Relaxed crystal structures

Na2LiCrF6 (Fm-3m), relaxed in r2SCAN+U:
{"group": "Fm-3m", "cell": {"a": 7.678}, "sites": [["Na", "8c", 0.25, 0.25, 0.25], ["Li", "4a", 0, 0, 0], ["Cr", "4b", 0.5, 0.5, 0.5], ["F", "24e", 0.2534, 0, 0]]}

Rb2LiCrF6 (Fm-3m), relaxed in r2SCAN+U:
{"group": "Fm-3m", "cell": {"a": 8.163}, "sites": [["Rb", "8c", 0.25, 0.25, 0.25], ["Li", "4a", 0, 0, 0], ["Cr", "4b", 0.5, 0.5, 0.5], ["F", "24e", 0.2635, 0, 0]]}

K2BeCrF6 (I4/mmm), relaxed in r2SCAN+U:
{"group": "I4/mmm", "cell": {"a": 5.531, "c": 8.078}, "sites": [["K", "4d", 0, 0.5, 0.25], ["Be", "2a", 0, 0, 0], ["Cr", "2b", 0, 0, 0.5], ["F", "4e", 0, 0, 0.1963], ["F", "8h", 0.2471, 0.2471, 0]]}

LiGa2CrF6 (Fm-3m), relaxed in r2SCAN+U:
{"group": "Fm-3m", "cell": {"a": 7.962}, "sites": [["Ga", "8c", 0.25, 0.25, 0.25], ["Li", "4a", 0, 0, 0], ["Cr", "4b", 0.5, 0.5, 0.5], ["F", "24e", 0.2589, 0, 0]]}

Li3CrF6 (Fm-3m), relaxed in r2SCAN+U:
{"group": "Fm-3m", "cell": {"a": 7.602}, "sites": [["Li", "8c", 0.25, 0.25, 0.25], ["Li", "4a", 0, 0, 0], ["Cr", "4b", 0.5, 0.5, 0.5], ["F", "24e", 0.2519, 0, 0]]}
